Relaxed structures: amorphous Be0.5Zr0.5O0.91N0.39 on 4H-SiC

The learned potential PET-MAD made the insulator by melting and quenching. DFT then relaxed each cell, the stacks only partly.

A periodic stack with two interfaces, and hydrogen caps where the channel is cut (Be24C120H24N22O51Si120Zr24), relaxed in r2SCAN:
385
Lattice="9.2284 5.328 0 -9.2284 5.328 0 0 0 43.0675" pbc="T T T"
Si -6.154 5.252 -0.004
Si -4.63 7.917 0.033
Si 0.039 10.601 0.02
Si 3.135 5.305 0.096
Si 6.184 5.254 0.195
C -0.007 7.07 0.536
C 0.016 1.743 0.609
C -4.609 4.378 0.601
C -1.54 4.386 0.551
C 1.548 4.415 0.575
C -6.173 7.04 0.63
C -3.064 7.053 0.612
C 3.111 7.082 0.627
C 6.164 7.058 0.641
C 1.561 9.682 0.604
C 4.622 4.377 0.695
C -1.495 9.724 0.702
Si -3.074 1.776 2.524
Si 0.003 1.772 2.502
Si -4.612 4.428 2.496
Si -1.54 4.432 2.475
Si 1.534 4.434 2.497
Si -6.158 7.09 2.512
Si -3.069 7.093 2.495
Si -0.006 7.101 2.474
Si 3.083 7.109 2.515
Si 1.544 9.748 2.504
Si -1.525 9.754 2.548
Si 4.613 4.424 2.554
C -1.538 0.888 3.142
C 1.538 0.888 3.142
C -6.152 3.552 3.142
C -3.076 3.552 3.142
C 0 3.552 3.142
C 3.076 3.552 3.142
C 6.152 3.552 3.142
C -4.614 6.216 3.142
C -1.538 6.216 3.142
C 1.538 6.216 3.142
C 4.614 6.216 3.142
C 0 8.88 3.142
Si -1.538 0.888 5.036
Si 1.538 0.888 5.036
Si -6.152 3.552 5.036
Si -3.076 3.552 5.036
Si 0 3.552 5.036
Si 3.076 3.552 5.036
Si 6.152 3.552 5.036
Si -4.614 6.216 5.036
Si -1.538 6.216 5.036
Si 1.538 6.216 5.036
Si 4.614 6.216 5.036
Si 0 8.88 5.036
C -3.076 1.776 5.666
C 0 1.776 5.666
C 3.076 1.776 5.666
C -7.69 4.44 5.666
C -4.614 4.44 5.666
C -1.538 4.44 5.666
C 1.538 4.44 5.666
C 4.614 4.44 5.666
C 7.69 4.44 5.666
C -3.076 7.104 5.666
C 0 7.104 5.666
C 3.076 7.104 5.666
Si -3.076 1.776 7.554
Si 0 1.776 7.554
Si 3.076 1.776 7.554
Si -7.69 4.44 7.554
Si -4.614 4.44 7.554
Si -1.538 4.44 7.554
Si 1.538 4.44 7.554
Si 4.614 4.44 7.554
Si 7.69 4.44 7.554
Si -3.076 7.104 7.554
Si 0 7.104 7.554
Si 3.076 7.104 7.554
C 0 0 8.178
C -4.614 2.664 8.178
C -1.538 2.664 8.178
C 1.538 2.664 8.178
C 4.614 2.664 8.178
C -6.152 5.328 8.178
C -3.076 5.328 8.178
C 0 5.328 8.178
C 3.076 5.328 8.178
C 6.152 5.328 8.178
C -1.538 7.992 8.178
C 1.538 7.992 8.178
Si 0 0 10.071
Si -4.614 2.664 10.071
Si -1.538 2.664 10.071
Si 1.538 2.664 10.071
Si 4.614 2.664 10.071
Si -6.152 5.328 10.071
Si -3.076 5.328 10.071
Si 0 5.328 10.071
Si 3.076 5.328 10.071
Si 6.152 5.328 10.071
Si -1.538 7.992 10.071
Si 1.538 7.992 10.071
C -3.076 1.776 10.702
C 0 1.776 10.702
C 3.076 1.776 10.702
C -7.69 4.44 10.702
C -4.614 4.44 10.702
C -1.538 4.44 10.702
C 1.538 4.44 10.702
C 4.614 4.44 10.702
C 7.69 4.44 10.702
C -3.076 7.104 10.702
C 0 7.104 10.702
C 3.076 7.104 10.702
H -3.076 1.776 11.772
H 0 1.776 11.772
H 3.076 1.776 11.772
H -7.69 4.44 11.772
H -4.614 4.44 11.772
H -1.538 4.44 11.772
H 1.538 4.44 11.772
H 4.614 4.44 11.772
H 7.69 4.44 11.772
H -3.076 7.104 11.772
H 0 7.104 11.772
H 3.076 7.104 11.772
H -3.076 1.776 15.632
H 0 1.776 15.632
H 3.076 1.776 15.632
H -7.69 4.44 15.632
H -4.614 4.44 15.632
H -1.538 4.44 15.632
H 1.538 4.44 15.632
H 4.614 4.44 15.632
H 7.69 4.44 15.632
H -3.076 7.104 15.632
H 0 7.104 15.632
H 3.076 7.104 15.632
C -3.076 1.776 16.702
C 0 1.776 16.702
C 3.076 1.776 16.702
C -7.69 4.44 16.702
C -4.614 4.44 16.702
C -1.538 4.44 16.702
C 1.538 4.44 16.702
C 4.614 4.44 16.702
C 7.69 4.44 16.702
C -3.076 7.104 16.702
C 0 7.104 16.702
C 3.076 7.104 16.702
Si 0 0 17.333
Si -4.614 2.664 17.333
Si -1.538 2.664 17.333
Si 1.538 2.664 17.333
Si 4.614 2.664 17.333
Si -6.152 5.328 17.333
Si -3.076 5.328 17.333
Si 0 5.328 17.333
Si 3.076 5.328 17.333
Si 6.152 5.328 17.333
Si -1.538 7.992 17.333
Si 1.538 7.992 17.333
C 0 0 19.227
C -4.614 2.664 19.227
C -1.538 2.664 19.227
C 1.538 2.664 19.227
C 4.614 2.664 19.227
C -6.152 5.328 19.227
C -3.076 5.328 19.227
C 0 5.328 19.227
C 3.076 5.328 19.227
C 6.152 5.328 19.227
C -1.538 7.992 19.227
C 1.538 7.992 19.227
Si -3.076 1.776 19.85
Si 0 1.776 19.85
Si 3.076 1.776 19.85
Si -7.69 4.44 19.85
Si -4.614 4.44 19.85
Si -1.538 4.44 19.85
Si 1.538 4.44 19.85
Si 4.614 4.44 19.85
Si 7.69 4.44 19.85
Si -3.076 7.104 19.85
Si 0 7.104 19.85
Si 3.076 7.104 19.85
C -3.076 1.776 21.738
C 0 1.776 21.738
C 3.076 1.776 21.738
C -7.69 4.44 21.738
C -4.614 4.44 21.738
C -1.538 4.44 21.738
C 1.538 4.44 21.738
C 4.614 4.44 21.738
C 7.69 4.44 21.738
C -3.076 7.104 21.738
C 0 7.104 21.738
C 3.076 7.104 21.738
Si -1.538 0.888 22.369
Si 1.538 0.888 22.369
Si -6.152 3.552 22.369
Si -3.076 3.552 22.369
Si 0 3.552 22.369
Si 3.076 3.552 22.369
Si 6.152 3.552 22.369
Si -4.614 6.216 22.369
Si -1.538 6.216 22.369
Si 1.538 6.216 22.369
Si 4.614 6.216 22.369
Si 0 8.88 22.369
C -1.538 0.888 24.262
C 1.538 0.888 24.262
C -6.152 3.552 24.262
C -3.076 3.552 24.262
C 0 3.552 24.262
C 3.076 3.552 24.262
C 6.152 3.552 24.262
C -4.614 6.216 24.262
C -1.538 6.216 24.262
C 1.538 6.216 24.262
C 4.614 6.216 24.262
C 0 8.88 24.262
Si -3.084 1.779 24.889
Si -0.006 1.776 24.896
Si 3.075 1.785 24.875
Si -4.605 4.449 24.878
Si -1.536 4.447 24.905
Si 1.526 4.448 24.907
Si 4.609 4.444 24.906
Si -7.694 4.454 24.885
Si 7.681 4.45 24.906
Si -3.069 7.107 24.888
Si 0.004 7.11 24.907
Si 3.073 7.104 24.878
C -3.117 1.818 26.777
C -0.022 1.798 26.78
C 3.07 1.832 26.77
C -7.699 4.512 26.78
C -4.604 4.498 26.768
C -1.54 4.481 26.798
C 1.5 4.478 26.805
C 4.584 4.466 26.828
C 7.653 4.496 26.806
C -3.062 7.137 26.775
C 3.063 7.14 26.75
C 0.011 7.16 26.815
Si -4.655 2.726 27.348
Si -6.143 5.402 27.334
Si -0.037 0.038 27.443
Si -1.566 2.699 27.406
Si 1.507 2.701 27.395
Si 4.623 2.676 27.35
Si -3.055 5.372 27.438
Si 6.102 5.392 27.45
Si -1.531 8.061 27.438
Si 1.56 8.068 27.362
Si -0.017 5.38 27.483
Si 3.014 5.379 27.456
O 1.47 2.623 29.012
O -4.801 2.886 29.021
O -5.967 5.407 29.006
O 1.795 8.301 29
N -1.677 2.629 29.097
O 9.105 5.289 29.098
O -0.19 5.545 29.121
O 5.918 5.491 29.105
O -2.94 5.561 29.099
O -4.518 7.866 29.074
N 2.889 5.449 29.15
N -1.539 8.064 29.18
Be -6.092 3.909 29.543
Be -1.485 6.357 29.564
Be -3.013 8.138 29.802
Be -5.055 6.399 29.866
Be -0.647 9.369 29.921
Zr -3.2 2.075 30.241
Zr 0.017 2.174 30.311
Zr 4.211 4.433 30.361
Zr 2.381 6.951 30.496
Be -3.111 5.309 30.887
O -6.22 3.686 31.094
Be -0.141 5.297 31.104
O -1.671 6.069 31.17
O -3.32 8.676 31.181
O 4.3 6.321 31.343
N -4.569 6.028 31.358
O -1.757 1.384 31.537
O -3.33 3.802 31.523
N -0.151 3.736 31.622
N -0.444 9.474 31.607
O 1.226 1.231 31.735
N 3.14 3.509 31.712
N 0.882 6.516 31.697
Be -4.95 4.468 31.961
Be 7.88 5.402 32.315
Zr -7.71 4.757 32.42
Zr -1.119 7.71 32.43
Zr -4.63 7.657 32.687
Zr 1.491 3.253 32.938
Be 4.445 6.299 32.964
Zr -1.936 3.107 33.215
Be 1.491 6.464 33.301
O -5.696 4.323 33.437
O 5.371 7.5 33.575
O 4.696 4.861 33.658
O 2.962 1.862 33.833
O -0.177 2.352 33.82
Be 6.185 4.416 33.818
O 7.363 5.405 33.756
O 3.044 6.812 33.817
N -2.751 8.077 33.795
O 1.152 5.01 33.969
O 0.298 7.456 34.005
Be 3.966 8.259 34.082
N -8.333 4.907 34.334
O -1.937 4.806 34.388
Be 3.608 5.481 34.794
Zr -0.486 1.05 35.333
Zr -6.494 5.747 35.341
Zr -0.208 5.718 35.342
Be 5.565 7.168 35.26
Be -2.649 7.92 35.439
O -2.196 2.338 35.486
O -4.67 3.117 35.683
Zr 0.506 8.667 35.782
O 3.065 4.389 35.88
O 4.709 6.041 35.955
O 1.278 1.533 36.134
O -1.342 7.321 36.065
N -4.507 5.934 36.159
Zr -3.096 4.363 36.277
Be 4.572 4.527 36.316
O 2.298 9.284 36.417
O -0.926 10.024 36.436
O 5.724 3.498 36.538
O -0.336 4.228 36.648
N 1.332 6.702 36.702
Zr 3.35 7.628 37.259
Zr 1.718 4.332 37.5
Zr -4.513 7.159 37.817
Be 0.372 7.022 38.083
Zr -1.848 9.301 38.111
N 3.042 2.955 38.249
N -2.678 4.441 38.249
Be -0.975 4.432 38.186
N 5.014 7.371 38.505
O 0.115 8.558 38.496
O -2.68 7.534 38.71
N -0.419 5.87 38.788
O 3.051 8.855 38.93
O 0.137 3.474 39.072
O -7.991 5.945 39.057
N 2.136 5.369 39.33
O -4.891 5.916 39.325
N 7.551 5.56 39.374
O 5.173 4.264 39.518
Zr -4.193 3.963 39.646
Be 0.476 4.976 39.82
Zr -0.146 1.659 40.044
Zr 5.596 6.204 39.973
Zr 1.48 9.621 39.964
Zr -1.808 6.371 40.145
Zr 3.094 3.6 40.156
Be 2.308 6.346 40.662
Be 5.823 3.474 40.879
Be 7.812 4.599 40.925
Be -4.792 6.222 40.886
N -1.752 8.221 41.233
N -3.293 5.29 41.258
O -0.084 5.337 41.328
O 1.721 7.712 41.326
O 4.821 7.831 41.335
O -1.565 2.417 41.381
O 1.537 2.657 41.361
O -6.113 5.23 41.401
N -4.682 7.874 41.388
N 0.052 10.521 41.385
O 3.272 5.414 41.516
O 6.276 5.024 41.639
Si -1.537 2.587 43.016
Si 1.546 2.619 43.034
Si -3.1 5.27 42.98
Si -0.012 5.282 42.987
Si 1.571 7.899 43.007
Si 4.663 7.935 43.009
Si -1.567 7.997 42.989

A periodic stack with two interfaces, and hydrogen caps where the channel is cut (Be24C120H24N22O51Si120Zr24), relaxed in r2SCAN:
385
Lattice="9.2284 5.328 0 -9.2284 5.328 0 0 0 43.5864" pbc="T T T"
Si -1.503 2.644 0.018
Si 3.09 5.326 0.018
Si 6.205 5.293 0.001
Si 0.035 10.614 0.038
Si 1.572 2.669 0.06
Si 0.04 5.332 0.075
Si 1.57 7.974 0.075
C -3.045 7.109 0.546
C 0.041 1.757 0.613
C -7.647 4.428 0.636
C -1.503 4.431 0.621
C 4.633 4.442 0.602
C -4.562 4.45 0.571
C -6.11 7.09 0.575
C 3.118 7.09 0.628
C 6.171 7.086 0.594
C -1.498 9.743 0.639
C 1.567 4.435 0.657
C 0.028 7.106 0.669
Si 0.009 1.772 2.519
Si -7.68 4.439 2.519
Si -4.602 4.447 2.48
Si -1.539 4.44 2.507
Si 1.543 4.438 2.539
Si 4.616 4.439 2.503
Si -6.138 7.096 2.49
Si -3.075 7.104 2.474
Si 0 7.109 2.536
Si 3.088 7.098 2.521
Si 6.149 7.101 2.5
Si -1.531 9.758 2.52
C -1.538 0.888 3.142
C 1.538 0.888 3.142
C -6.152 3.552 3.142
C -3.076 3.552 3.142
C 0 3.552 3.142
C 3.076 3.552 3.142
C 6.152 3.552 3.142
C -4.614 6.216 3.142
C -1.538 6.216 3.142
C 1.538 6.216 3.142
C 4.614 6.216 3.142
C 0 8.88 3.142
Si -1.538 0.888 5.036
Si 1.538 0.888 5.036
Si -6.152 3.552 5.036
Si -3.076 3.552 5.036
Si 0 3.552 5.036
Si 3.076 3.552 5.036
Si 6.152 3.552 5.036
Si -4.614 6.216 5.036
Si -1.538 6.216 5.036
Si 1.538 6.216 5.036
Si 4.614 6.216 5.036
Si 0 8.88 5.036
C -3.076 1.776 5.666
C 0 1.776 5.666
C 3.076 1.776 5.666
C -7.69 4.44 5.666
C -4.614 4.44 5.666
C -1.538 4.44 5.666
C 1.538 4.44 5.666
C 4.614 4.44 5.666
C 7.69 4.44 5.666
C -3.076 7.104 5.666
C 0 7.104 5.666
C 3.076 7.104 5.666
Si -3.076 1.776 7.554
Si 0 1.776 7.554
Si 3.076 1.776 7.554
Si -7.69 4.44 7.554
Si -4.614 4.44 7.554
Si -1.538 4.44 7.554
Si 1.538 4.44 7.554
Si 4.614 4.44 7.554
Si 7.69 4.44 7.554
Si -3.076 7.104 7.554
Si 0 7.104 7.554
Si 3.076 7.104 7.554
C 0 0 8.178
C -4.614 2.664 8.178
C -1.538 2.664 8.178
C 1.538 2.664 8.178
C 4.614 2.664 8.178
C -6.152 5.328 8.178
C -3.076 5.328 8.178
C 0 5.328 8.178
C 3.076 5.328 8.178
C 6.152 5.328 8.178
C -1.538 7.992 8.178
C 1.538 7.992 8.178
Si 0 0 10.071
Si -4.614 2.664 10.071
Si -1.538 2.664 10.071
Si 1.538 2.664 10.071
Si 4.614 2.664 10.071
Si -6.152 5.328 10.071
Si -3.076 5.328 10.071
Si 0 5.328 10.071
Si 3.076 5.328 10.071
Si 6.152 5.328 10.071
Si -1.538 7.992 10.071
Si 1.538 7.992 10.071
C -3.076 1.776 10.702
C 0 1.776 10.702
C 3.076 1.776 10.702
C -7.69 4.44 10.702
C -4.614 4.44 10.702
C -1.538 4.44 10.702
C 1.538 4.44 10.702
C 4.614 4.44 10.702
C 7.69 4.44 10.702
C -3.076 7.104 10.702
C 0 7.104 10.702
C 3.076 7.104 10.702
H -3.076 1.776 11.772
H 0 1.776 11.772
H 3.076 1.776 11.772
H -7.69 4.44 11.772
H -4.614 4.44 11.772
H -1.538 4.44 11.772
H 1.538 4.44 11.772
H 4.614 4.44 11.772
H 7.69 4.44 11.772
H -3.076 7.104 11.772
H 0 7.104 11.772
H 3.076 7.104 11.772
H -3.076 1.776 15.632
H 0 1.776 15.632
H 3.076 1.776 15.632
H -7.69 4.44 15.632
H -4.614 4.44 15.632
H -1.538 4.44 15.632
H 1.538 4.44 15.632
H 4.614 4.44 15.632
H 7.69 4.44 15.632
H -3.076 7.104 15.632
H 0 7.104 15.632
H 3.076 7.104 15.632
C -3.076 1.776 16.702
C 0 1.776 16.702
C 3.076 1.776 16.702
C -7.69 4.44 16.702
C -4.614 4.44 16.702
C -1.538 4.44 16.702
C 1.538 4.44 16.702
C 4.614 4.44 16.702
C 7.69 4.44 16.702
C -3.076 7.104 16.702
C 0 7.104 16.702
C 3.076 7.104 16.702
Si 0 0 17.333
Si -4.614 2.664 17.333
Si -1.538 2.664 17.333
Si 1.538 2.664 17.333
Si 4.614 2.664 17.333
Si -6.152 5.328 17.333
Si -3.076 5.328 17.333
Si 0 5.328 17.333
Si 3.076 5.328 17.333
Si 6.152 5.328 17.333
Si -1.538 7.992 17.333
Si 1.538 7.992 17.333
C 0 0 19.227
C -4.614 2.664 19.227
C -1.538 2.664 19.227
C 1.538 2.664 19.227
C 4.614 2.664 19.227
C -6.152 5.328 19.227
C -3.076 5.328 19.227
C 0 5.328 19.227
C 3.076 5.328 19.227
C 6.152 5.328 19.227
C -1.538 7.992 19.227
C 1.538 7.992 19.227
Si -3.076 1.776 19.85
Si 0 1.776 19.85
Si 3.076 1.776 19.85
Si -7.69 4.44 19.85
Si -4.614 4.44 19.85
Si -1.538 4.44 19.85
Si 1.538 4.44 19.85
Si 4.614 4.44 19.85
Si 7.69 4.44 19.85
Si -3.076 7.104 19.85
Si 0 7.104 19.85
Si 3.076 7.104 19.85
C -3.076 1.776 21.738
C 0 1.776 21.738
C 3.076 1.776 21.738
C -7.69 4.44 21.738
C -4.614 4.44 21.738
C -1.538 4.44 21.738
C 1.538 4.44 21.738
C 4.614 4.44 21.738
C 7.69 4.44 21.738
C -3.076 7.104 21.738
C 0 7.104 21.738
C 3.076 7.104 21.738
Si -1.538 0.888 22.369
Si 1.538 0.888 22.369
Si -6.152 3.552 22.369
Si -3.076 3.552 22.369
Si 0 3.552 22.369
Si 3.076 3.552 22.369
Si 6.152 3.552 22.369
Si -4.614 6.216 22.369
Si -1.538 6.216 22.369
Si 1.538 6.216 22.369
Si 4.614 6.216 22.369
Si 0 8.88 22.369
C -1.538 0.888 24.262
C 1.538 0.888 24.262
C -6.152 3.552 24.262
C -3.076 3.552 24.262
C 0 3.552 24.262
C 3.076 3.552 24.262
C 6.152 3.552 24.262
C -4.614 6.216 24.262
C -1.538 6.216 24.262
C 1.538 6.216 24.262
C 4.614 6.216 24.262
C 0 8.88 24.262
Si -0.013 1.782 24.899
Si 3.065 1.772 24.89
Si -4.625 4.433 24.925
Si -1.543 4.439 24.893
Si 1.534 4.441 24.9
Si 4.609 4.432 24.905
Si 7.684 4.438 24.871
Si -3.078 7.112 24.892
Si -0.003 7.11 24.873
Si 3.073 7.102 24.906
Si 6.151 7.102 24.925
Si 1.532 9.77 24.895
C 7.653 4.444 26.737
C -0.029 7.131 26.726
C -0.066 1.797 26.796
C 3.023 1.769 26.761
C 1.502 4.444 26.797
C 4.583 4.413 26.82
C -1.574 4.457 26.785
C -3.101 7.131 26.792
C 3.053 7.095 26.793
C 1.491 9.777 26.772
C -4.655 4.426 26.872
C 6.132 7.091 26.87
Si 9.171 5.338 27.349
Si 1.48 2.652 27.417
Si 3.039 5.317 27.42
Si 6.135 5.282 27.42
Si -3.11 5.358 27.363
Si -0.027 5.387 27.375
Si -4.683 7.944 27.415
Si -1.533 8.023 27.395
Si 1.499 7.993 27.419
Si -1.582 2.709 27.488
Si -6.239 5.337 27.466
Si 4.575 7.941 27.501
O 8.933 5.329 28.987
O -3.03 5.553 29.048
O -1.382 8.166 29.046
N 1.473 2.563 29.136
O 6.196 5.098 29.096
O 3.126 5.237 29.068
N -0.12 5.566 29.084
O -4.811 7.651 29.072
N 1.454 7.979 29.114
O -1.624 2.947 29.16
N -6.35 5.406 29.204
O 4.519 7.791 29.169
Be 2.883 1.761 29.68
Be -1.606 5.423 29.663
Be 0.086 7.245 29.702
Be -1.515 9.72 29.706
Be -3.965 6.581 29.833
Zr 2.84 8.929 30.174
Zr 0.651 4.007 30.313
Zr 4.572 5.615 30.399
Zr 0.601 0.674 30.727
Zr -2.309 3.014 31.129
O -1.47 5.02 31.142
O 2.497 1.742 31.271
O -0.154 7.335 31.296
N -1.137 9.961 31.346
O -3.913 6.529 31.359
O 6.146 6.547 31.538
N -0.305 2.464 31.622
O 4.53 4.008 31.563
O -4.529 3.774 31.656
Be 0.033 8.852 31.665
N 1.535 9.64 31.727
O 1.838 4.639 31.804
O 3.401 6.863 31.88
Be -1.085 6.348 31.983
Be -4.278 5.239 32.123
Be 6.958 5.356 32.226
Be 2.652 5.691 32.571
Be 3.806 8.198 32.624
Zr -3.466 8.129 32.811
Zr 2.505 2.826 32.882
Be -0.553 2.827 33.243
O -1.998 3.693 33.32
Be -7.256 4.646 33.258
N -1.83 6.673 33.408
N 6.215 4.734 33.634
O -4.147 5.227 33.665
Be -2.56 5.233 33.865
O 2.962 8.742 33.891
O 3.108 5.212 34.02
N -7.241 6.193 34.009
N 4.204 2.508 34.054
O 0.845 3.509 34.117
Be 4.769 5.465 34.068
O -1.003 1.548 34.343
O -0.147 8.795 34.588
O 4.917 6.829 34.866
Be 1.638 4.75 35.005
Zr -5.418 6.095 34.976
Zr 7.705 4.79 35.14
O 1.105 6.313 35.174
Zr -0.892 7.01 35.194
Zr -2.379 2.978 35.266
O -2.332 5.066 35.486
Zr 2.793 7.424 35.472
Zr 0.776 1.923 35.622
O -2.173 8.336 36.138
Be 5.109 6.448 36.431
O 1.727 4.121 36.499
N -0.247 0.304 36.649
N -0.795 2.964 36.662
O 6.321 5.538 36.836
O -6.96 6.473 36.791
N -3.715 3.034 36.857
O -4.513 6.336 36.908
O 2.437 8.7 36.983
O 3.661 6.168 37.069
O -0.891 6.073 37.344
Be 2.907 4.655 37.555
Zr -3.037 5.177 37.567
O 3.894 3.382 37.749
Zr 5.876 3.468 37.83
Be -5.849 7.102 37.784
Zr -8.209 4.83 37.851
Zr 0.133 4.458 37.989
Zr -1.584 1.6 38.15
Zr 4.254 8.044 38.477
Be -1.056 7.096 38.672
O -0.394 8.608 38.707
O -2.766 6.967 38.779
O 1.94 5.022 38.972
N -1.262 3.526 39.16
N -4.184 4.481 39.262
N -0.087 0.546 39.39
N -6.341 6.633 39.362
O 5.838 7.152 39.387
N 6.257 4.248 39.632
O -0.39 6.313 39.877
O 2.699 7.862 39.872
Zr -1.135 9.584 40.419
Zr -4.613 6.141 40.499
Zr -2.708 3.418 40.62
Zr 1.543 6.274 40.577
Zr 1.479 1.071 40.751
Be 5.521 4.088 41.083
Be -1.229 6.234 41.308
Be 3.059 8.627 41.324
Be 3.068 3.582 41.585
N 4.529 2.865 41.713
N -6.164 5.193 41.731
N -2.816 5.39 41.706
O -4.698 2.787 41.899
O 1.726 2.779 41.945
O 2.921 5.149 41.901
O -1.348 7.871 41.88
O -1.511 2.593 41.989
O 6.317 5.068 41.976
O 0.081 5.505 42.031
O 1.726 7.915 42.022
O 0.069 10.545 41.981
Si -4.584 2.672 43.547
Si -6.117 5.295 43.499
Si -3.002 5.33 43.453
Si -4.576 8.011 43.475
Si -1.482 7.978 43.553
